Relaxed structures from a DFT study of the etch step (*Ge)2(*GeH)GeH + HF(g) → (*Ge)2(*GeH)GeF + H2(g) (HF replacing H) on Ge(100)-(2×1), with one H on each dimer atom

They can include metastable forms, forms that only their symmetry keeps from distorting, and reference structures, such as a clean host or a free molecule. Many lattices were held, and may come from another functional. Learned potentials proposed many of the starting structures, and made any amorphous part.

A slab (1 F, 56 Ge and 25 H atoms), relaxed in r2SCAN+rVV10 with the first 32 atoms held:
82
Lattice="11.3135 0 0 0 11.3135 0 0 0 25" pbc="T T F"
H 3.677 0.849 6.007
H 9.331 0.846 6
H 4.808 1.98 6.007
H 10.467 1.982 6
H 0.846 3.674 6
H 6.505 3.677 6.007
H 1.982 4.811 6
H 7.637 4.808 6.007
H 3.674 6.503 6
H 9.334 6.505 6.007
H 4.811 7.639 6
H 10.465 7.637 6.007
H 0.849 9.334 6.007
H 6.503 9.331 6
H 1.98 10.465 6.007
H 7.639 10.467 6
Ge 2.828 0 6.937
Ge 8.485 0 6.937
Ge 0 2.828 6.937
Ge 5.657 2.828 6.937
Ge 2.828 5.657 6.937
Ge 8.485 5.657 6.937
Ge 0 8.485 6.937
Ge 5.657 8.485 6.937
Ge 1.414 1.414 8.352
Ge 7.071 1.414 8.352
Ge 4.243 4.243 8.352
Ge 9.899 4.243 8.352
Ge 1.414 7.071 8.352
Ge 7.071 7.071 8.352
Ge 4.243 9.899 8.352
Ge 9.899 9.899 8.352
Ge 11.292 0.022 9.762
Ge 8.51 2.803 9.765
Ge 2.801 2.856 9.763
Ge 0.015 5.639 9.762
Ge 5.636 5.678 9.763
Ge 2.853 8.461 9.762
Ge 8.458 8.511 9.764
Ge 5.674 11.298 9.761
Ge 4.238 1.419 11.095
Ge 7.072 4.241 11.095
Ge 9.892 7.071 11.097
Ge 1.415 9.898 11.091
Ge 9.902 1.413 11.266
Ge 1.407 4.246 11.26
Ge 4.244 7.069 11.264
Ge 7.066 9.906 11.259
Ge 2.826 0 12.462
Ge 5.656 2.83 12.467
Ge 8.48 5.654 12.472
Ge 11.31 8.488 12.459
Ge 8.482 -0.001 12.726
Ge 0.002 2.829 12.731
Ge 2.818 5.661 12.722
Ge 5.651 8.495 12.724
Ge 1.494 1.33 14.024
Ge 6.989 1.491 14.027
Ge 4.29 4.15 14.021
Ge 9.821 4.321 14.032
Ge 7.157 7.02 14.027
Ge 1.328 7.157 14.02
Ge 9.978 9.818 14.02
Ge 4.155 9.981 14.026
Ge 6.2 5.106 15.224
Ge 5.128 0.525 15.293
Ge 3.354 2.285 15.298
Ge 7.977 3.331 15.301
Ge 10.784 6.189 15.291
Ge 9.023 7.963 15.299
Ge 2.294 9.014 15.29
Ge 0.526 10.782 15.286
H 5.51 0.143 16.741
H 2.971 2.675 16.742
H 11.178 5.809 16.737
H 8.638 8.359 16.74
H 2.676 8.63 16.737
H 0.142 11.165 16.734
H 8.325 2.967 16.759
F 5.745 5.54 16.878
H 7.957 5.709 18.083
H 8.689 5.728 18.222

A slab (1 F, 56 Ge and 25 H atoms), relaxed in r2SCAN+rVV10 with the first 32 atoms held:
82
Lattice="11.3135 0 0 0 11.3135 0 0 0 25" pbc="T T F"
H 3.677 0.849 6.007
H 9.331 0.846 6
H 4.808 1.98 6.007
H 10.467 1.982 6
H 0.846 3.674 6
H 6.505 3.677 6.007
H 1.982 4.811 6
H 7.637 4.808 6.007
H 3.674 6.503 6
H 9.334 6.505 6.007
H 4.811 7.639 6
H 10.465 7.637 6.007
H 0.849 9.334 6.007
H 6.503 9.331 6
H 1.98 10.465 6.007
H 7.639 10.467 6
Ge 2.828 0 6.937
Ge 8.485 0 6.937
Ge 0 2.828 6.937
Ge 5.657 2.828 6.937
Ge 2.828 5.657 6.937
Ge 8.485 5.657 6.937
Ge 0 8.485 6.937
Ge 5.657 8.485 6.937
Ge 1.414 1.414 8.352
Ge 7.071 1.414 8.352
Ge 4.243 4.243 8.352
Ge 9.899 4.243 8.352
Ge 1.414 7.071 8.352
Ge 7.071 7.071 8.352
Ge 4.243 9.899 8.352
Ge 9.899 9.899 8.352
Ge 11.293 0.021 9.763
Ge 8.512 2.802 9.761
Ge 2.803 2.854 9.763
Ge 0.021 5.637 9.76
Ge 5.636 5.678 9.762
Ge 2.853 8.463 9.763
Ge 8.457 8.512 9.763
Ge 5.675 11.296 9.761
Ge 4.239 1.417 11.094
Ge 7.074 4.24 11.089
Ge 9.902 7.078 11.088
Ge 1.42 9.903 11.096
Ge 9.902 1.412 11.265
Ge 1.411 4.247 11.263
Ge 4.247 7.073 11.263
Ge 7.063 9.906 11.262
Ge 8.491 5.658 12.448
Ge 2.835 0 12.469
Ge 5.655 2.831 12.459
Ge 0.001 8.49 12.459
Ge 8.481 0.002 12.726
Ge 0.003 2.829 12.728
Ge 2.824 5.665 12.724
Ge 5.65 8.496 12.731
Ge 1.496 1.335 14.025
Ge 6.982 1.497 14.024
Ge 4.306 4.157 14.016
Ge 9.823 4.333 14.015
Ge 7.166 7.005 13.997
Ge 1.335 7.163 14.023
Ge 9.977 9.821 14.019
Ge 4.16 9.983 14.041
Ge 6.197 5.126 15.232
Ge 5.13 0.528 15.3
Ge 3.36 2.294 15.294
Ge 7.963 3.359 15.276
Ge 10.786 6.193 15.281
Ge 9.016 7.958 15.284
Ge 2.293 9.022 15.297
Ge 0.522 10.787 15.284
F 5.519 8.266 16.627
H 5.516 0.157 16.749
H 2.976 2.69 16.739
H 8.323 3.003 16.737
H 5.821 5.54 16.69
H 11.165 5.805 16.73
H 5.645 7.344 16.684
H 8.625 8.33 16.731
H 2.65 8.638 16.748
H 0.134 11.173 16.73

A slab (1 F, 56 Ge and 25 H atoms), relaxed in r2SCAN+rVV10 with the first 32 atoms held:
82
Lattice="11.3135 0 0 0 11.3135 0 0 0 25" pbc="T T F"
H 3.677 0.849 6.007
H 9.331 0.846 6
H 4.808 1.98 6.007
H 10.467 1.982 6
H 0.846 3.674 6
H 6.505 3.677 6.007
H 1.982 4.811 6
H 7.637 4.808 6.007
H 3.674 6.503 6
H 9.334 6.505 6.007
H 4.811 7.639 6
H 10.465 7.637 6.007
H 0.849 9.334 6.007
H 6.503 9.331 6
H 1.98 10.465 6.007
H 7.639 10.467 6
Ge 2.828 0 6.937
Ge 8.485 0 6.937
Ge 0 2.828 6.937
Ge 5.657 2.828 6.937
Ge 2.828 5.657 6.937
Ge 8.485 5.657 6.937
Ge 0 8.485 6.937
Ge 5.657 8.485 6.937
Ge 1.414 1.414 8.352
Ge 7.071 1.414 8.352
Ge 4.243 4.243 8.352
Ge 9.899 4.243 8.352
Ge 1.414 7.071 8.352
Ge 7.071 7.071 8.352
Ge 4.243 9.899 8.352
Ge 9.899 9.899 8.352
Ge 11.291 0.023 9.763
Ge 8.508 2.806 9.765
Ge 2.799 2.857 9.761
Ge 0.018 5.639 9.762
Ge 5.635 5.679 9.764
Ge 2.852 8.462 9.763
Ge 8.457 8.512 9.762
Ge 5.675 11.295 9.761
Ge 4.234 1.418 11.087
Ge 7.073 4.247 11.098
Ge 9.896 7.077 11.092
Ge 1.413 9.899 11.093
Ge 9.899 1.416 11.265
Ge 1.407 4.248 11.263
Ge 4.243 7.071 11.265
Ge 7.065 9.904 11.262
Ge 2.824 0.004 12.459
Ge 5.649 2.831 12.454
Ge 8.488 5.664 12.467
Ge 11.307 8.491 12.462
Ge 8.48 0.002 12.723
Ge 11.309 2.836 12.732
Ge 2.814 5.669 12.728
Ge 5.653 8.49 12.728
Ge 1.489 1.335 14.021
Ge 6.98 1.496 14.011
Ge 4.297 4.154 14.014
Ge 9.819 4.334 14.035
Ge 7.161 7.009 14.025
Ge 1.319 7.16 14.029
Ge 9.968 9.819 14.021
Ge 4.153 9.984 14.022
Ge 6.185 5.118 15.235
Ge 5.125 0.529 15.282
Ge 3.352 2.291 15.289
Ge 7.952 3.35 15.272
Ge 10.778 6.196 15.311
Ge 9.016 7.967 15.31
Ge 2.286 9.026 15.285
Ge 0.515 10.79 15.283
H 5.511 0.151 16.731
H 2.975 2.679 16.738
H 8.298 2.972 16.729
H 5.82 5.486 16.707
H 8.627 8.385 16.743
H 2.667 8.649 16.736
H 0.138 11.174 16.732
H 11.177 5.814 16.752
H 7.382 5.636 17.577
F 8.273 5.765 17.816

A slab (1 F, 56 Ge and 25 H atoms), relaxed in r2SCAN+rVV10 with the first 32 atoms held:
82
Lattice="11.3135 0 0 0 11.3135 0 0 0 25" pbc="T T F"
H 3.677 0.849 6.007
H 9.331 0.846 6
H 4.808 1.98 6.007
H 10.467 1.982 6
H 0.846 3.674 6
H 6.505 3.677 6.007
H 1.982 4.811 6
H 7.637 4.808 6.007
H 3.674 6.503 6
H 9.334 6.505 6.007
H 4.811 7.639 6
H 10.465 7.637 6.007
H 0.849 9.334 6.007
H 6.503 9.331 6
H 1.98 10.465 6.007
H 7.639 10.467 6
Ge 2.828 0 6.937
Ge 8.485 0 6.937
Ge 0 2.828 6.937
Ge 5.657 2.828 6.937
Ge 2.828 5.657 6.937
Ge 8.485 5.657 6.937
Ge 0 8.485 6.937
Ge 5.657 8.485 6.937
Ge 1.414 1.414 8.352
Ge 7.071 1.414 8.352
Ge 4.243 4.243 8.352
Ge 9.899 4.243 8.352
Ge 1.414 7.071 8.352
Ge 7.071 7.071 8.352
Ge 4.243 9.899 8.352
Ge 9.899 9.899 8.352
Ge 11.293 0.02 9.763
Ge 8.512 2.802 9.762
Ge 2.801 2.856 9.762
Ge 0.019 5.637 9.762
Ge 5.635 5.677 9.762
Ge 2.852 8.461 9.764
Ge 8.46 8.51 9.764
Ge 5.676 11.293 9.76
Ge 4.236 1.414 11.087
Ge 7.073 4.241 11.088
Ge 9.899 7.074 11.095
Ge 1.412 9.895 11.095
Ge 9.902 1.411 11.264
Ge 1.409 4.246 11.263
Ge 4.241 7.065 11.264
Ge 7.067 9.902 11.263
Ge 5.657 2.823 12.449
Ge 2.824 0.001 12.459
Ge 8.484 5.657 12.459
Ge 0.006 8.477 12.469
Ge 0 2.828 12.729
Ge 2.821 5.66 12.73
Ge 5.649 8.487 12.723
Ge 8.488 11.309 12.727
Ge 1.495 1.333 14.024
Ge 6.986 1.489 14.013
Ge 4.311 4.147 14.003
Ge 9.819 4.327 14.022
Ge 7.156 7.004 14.018
Ge 1.336 7.149 14.042
Ge 9.983 9.814 14.022
Ge 4.153 9.978 14.019
Ge 6.192 5.114 15.239
Ge 5.126 0.524 15.279
Ge 3.36 2.294 15.287
Ge 7.959 3.348 15.277
Ge 10.787 6.18 15.298
Ge 9.022 7.951 15.29
Ge 2.297 9.017 15.297
Ge 0.529 10.785 15.287
H 5.513 0.144 16.728
H 2.991 2.683 16.736
H 8.316 2.986 16.737
H 5.784 5.487 16.7
F 3.031 5.777 16.727
H 11.156 5.797 16.749
H 8.628 8.337 16.735
H 2.682 8.663 16.749
H 0.142 11.172 16.734
H 3.951 5.635 16.763
